Relaxed structures: P63/mmc AuSn(0001) on R-3m KLaO2(0001)

3 cells of AuSn(0001) on 4 of KLaO2(0001), with [01-10] along [1-210]; the film is strained by −1.3% and −1.3% in the plane and +1.6% along its normal. The learned potential PET-MAD placed the film on the substrate, for up to three pairs of terminations. DFT then relaxed up to 6 Å on each side of the interface, with the rest of the substrate held and the rest of the film rigid, and the same atoms of each slab alone.

The interface (15 Au, 12 K, 12 La, 24 O and 15 Sn atoms), relaxed in r2SCAN+rVV10:
78
Lattice="-7.4066 0 0 3.7033 -6.4143 0 0 0 46.08" pbc="T T F"
K -2.017 -3.305 6.943
K -3.869 -0.098 6.943
O -0.113 -4.34 8.506
O -1.964 -1.133 8.506
O -3.646 -4.242 8.701
O -5.497 -1.035 8.701
La 1.856 -5.339 9.644
La 0.004 -2.132 9.644
La -1.868 -5.351 9.885
La -3.72 -2.144 9.885
O 1.79 -3.244 10.941
O -0.061 -0.036 10.941
O 0.042 -6.388 11.02
O -1.809 -3.181 11.02
K -3.703 -4.276 12.846
K 0 -4.276 12.846
K -5.555 -1.069 12.846
K -1.852 -1.069 12.846
O -1.852 -5.345 14.73
O 1.852 -5.345 14.73
O -3.703 -2.138 14.73
O 0 -2.138 14.73
La -1.852 -3.207 15.929
La 1.852 -3.207 15.929
La -3.703 0 15.929
La 0 0 15.929
O -3.703 -4.276 17.128
O 0 -4.276 17.128
O -5.555 -1.069 17.128
O -1.852 -1.069 17.128
K -1.852 -5.345 19.012
K 1.852 -5.345 19.012
K -3.703 -2.138 19.012
K 0 -2.138 19.012
O -1.875 -3.271 20.838
O -3.582 -6.361 20.936
O -3.776 -0.003 20.86
O -5.529 -3.189 20.953
La -1.819 -1.066 21.898
La 0.024 -4.269 22.004
La -3.715 -4.259 22.218
La -5.547 -1.101 22.249
O 1.819 -5.373 23.068
O -0.059 -2.173 23.099
O -3.54 -2.062 23.252
O -1.848 -5.34 23.633
K 0.545 -6.384 24.949
K -1.54 -2.967 25.009
Au -2.885 -5.848 25.453
Sn -4.301 -3.762 27.266
Sn -0.392 -0.834 27.433
Sn -1.138 -5.638 27.654
Au 0.459 -3.425 27.947
Au -3.121 -1.35 28.01
Au 1.936 -5.548 29.209
Au -2.106 -3.611 29.263
Au -5.721 -1.288 29.309
Sn -0.791 -1.359 30.731
Sn -0.736 -5.62 30.799
Sn -4.479 -3.47 30.752
Au 1.695 -5.629 32.134
Au -2.008 -3.491 32.134
Au -5.711 -1.353 32.134
Sn -3.242 -5.629 33.552
Sn 0.461 -3.491 33.552
Sn -3.242 -1.353 33.552
Au 1.693 -5.628 34.971
Au -2.011 -3.49 34.971
Au -5.714 -1.352 34.971
Sn -0.775 -5.627 36.428
Sn -4.478 -3.489 36.428
Sn -0.775 -1.351 36.428
Au 1.696 -5.625 37.885
Au -2.008 -3.487 37.885
Au -5.711 -1.349 37.885
Sn -3.241 -5.626 39.146
Sn 0.463 -3.487 39.146
Sn -3.241 -1.349 39.146

The strained slab of P63/mmc AuSn(0001) alone (15 Au and 15 Sn atoms), relaxed in r2SCAN+rVV10:
30
Lattice="-7.4066 0 0 3.7033 -6.4143 0 0 0 26.88" pbc="T T F"
Au -3.253 -5.598 6.785
Sn -1.001 -5.56 8.241
Sn -4.341 -3.627 8.241
Sn -0.665 -1.123 8.257
Au 0.481 -3.442 9.025
Au -3.246 -1.287 9.028
Au 1.985 -5.573 10.101
Au -2.14 -3.679 10.1
Au -5.845 -1.054 10.101
Sn -0.741 -5.589 11.625
Sn -4.491 -3.425 11.626
Sn -0.789 -1.341 11.623
Au 1.691 -5.601 12.989
Au -2.012 -3.463 12.989
Au -5.716 -1.325 12.989
Sn -3.247 -5.601 14.408
Sn 0.456 -3.463 14.408
Sn -3.247 -1.325 14.408
Au 1.688 -5.6 15.827
Au -2.015 -3.462 15.827
Au -5.718 -1.324 15.827
Sn -0.779 -5.599 17.284
Sn -4.482 -3.461 17.284
Sn -0.779 -1.322 17.284
Au 1.691 -5.597 18.74
Au -2.012 -3.458 18.74
Au -5.715 -1.32 18.74
Sn -3.245 -5.597 20.002
Sn 0.458 -3.459 20.002
Sn -3.245 -1.321 20.002

The interface (15 Au, 12 K, 12 La, 24 O and 15 Sn atoms), relaxed in r2SCAN+rVV10:
78
Lattice="-7.4066 0 0 3.7033 -6.4143 0 0 0 48" pbc="T T F"
K -2.017 -3.305 7.226
K -3.869 -0.098 7.226
O -0.113 -4.34 8.789
O -1.964 -1.133 8.789
O -3.646 -4.242 8.984
O -5.497 -1.035 8.984
La 1.856 -5.339 9.928
La 0.004 -2.132 9.928
La -1.868 -5.351 10.168
La -3.72 -2.144 10.168
O 1.79 -3.244 11.224
O -0.061 -0.036 11.224
O 0.042 -6.388 11.303
O -1.809 -3.181 11.303
K -3.703 -4.276 13.13
K 0 -4.276 13.13
K -5.555 -1.069 13.13
K -1.852 -1.069 13.13
O -1.852 -5.345 15.014
O 1.852 -5.345 15.014
O -3.703 -2.138 15.014
O 0 -2.138 15.014
La -1.852 -3.207 16.212
La 1.852 -3.207 16.212
La -3.703 0 16.212
La 0 0 16.212
O -3.703 -4.276 17.411
O 0 -4.276 17.411
O -5.555 -1.069 17.411
O -1.852 -1.069 17.411
K -1.852 -5.345 19.295
K 1.852 -5.345 19.295
K -3.703 -2.138 19.295
K 0 -2.138 19.295
O -1.905 -3.237 21.105
O -3.757 -0.027 21.099
O -3.638 -6.372 21.203
O -5.487 -3.168 21.206
La 0.007 -4.271 22.245
La -1.846 -1.062 22.232
La -3.713 -4.282 22.52
La -5.566 -1.072 22.506
O 1.769 -5.395 23.406
O -0.077 -2.176 23.397
O -1.726 -5.268 23.599
O -3.577 -2.063 23.597
K 0.16 -6.344 25.239
K -1.672 -3.059 25.232
Sn -4.917 -2.771 28.051
Sn -1.168 -0.598 28.118
Sn -1.232 -4.908 28.249
Au -3.721 -4.878 29.426
Au 0.059 -2.732 29.391
Au -3.662 -0.661 29.378
Sn 1.235 -4.907 30.798
Sn -2.436 -2.76 30.794
Sn -6.139 -0.618 30.803
Au -3.683 -4.898 32.29
Au 0.018 -2.762 32.283
Au -3.679 -0.625 32.282
Sn -1.209 -4.891 33.694
Sn -4.913 -2.753 33.694
Sn -1.209 -0.615 33.694
Au -3.678 -4.891 35.113
Au 0.025 -2.753 35.113
Au -3.678 -0.615 35.113
Sn 1.263 -4.888 36.551
Sn -2.441 -2.749 36.551
Sn -6.144 -0.611 36.551
Au -3.675 -4.885 37.94
Au 0.028 -2.747 37.94
Au -3.675 -0.609 37.94
Sn -1.213 -4.89 39.577
Sn -4.916 -2.752 39.577
Sn -1.213 -0.614 39.577
Au -3.684 -4.891 40.794
Au 0.019 -2.753 40.794
Au -3.684 -0.615 40.794

The strained slab of P63/mmc AuSn(0001) alone (15 Au and 15 Sn atoms), relaxed in r2SCAN+rVV10:
30
Lattice="-7.4066 0 0 3.7033 -6.4143 0 0 0 25.92" pbc="T T F"
Sn -1.215 -4.896 6.631
Sn -4.918 -2.758 6.631
Sn -1.215 -0.62 6.631
Au -3.684 -4.896 7.908
Au 0.02 -2.758 7.908
Au -3.684 -0.62 7.908
Sn 1.25 -4.904 9.323
Sn -2.454 -2.766 9.323
Sn -6.157 -0.628 9.323
Au -3.688 -4.906 10.799
Au 0.015 -2.768 10.799
Au -3.688 -0.63 10.799
Sn -1.215 -4.899 12.211
Sn -4.918 -2.761 12.211
Sn -1.215 -0.623 12.211
Au -3.684 -4.899 13.63
Au 0.02 -2.761 13.63
Au -3.684 -0.623 13.63
Sn 1.257 -4.896 15.068
Sn -2.446 -2.758 15.068
Sn -6.149 -0.62 15.068
Au -3.681 -4.894 16.458
Au 0.023 -2.756 16.458
Au -3.681 -0.617 16.458
Sn -1.219 -4.898 18.094
Sn -4.922 -2.76 18.094
Sn -1.219 -0.622 18.094
Au -3.69 -4.899 19.311
Au 0.013 -2.761 19.311
Au -3.69 -0.623 19.311
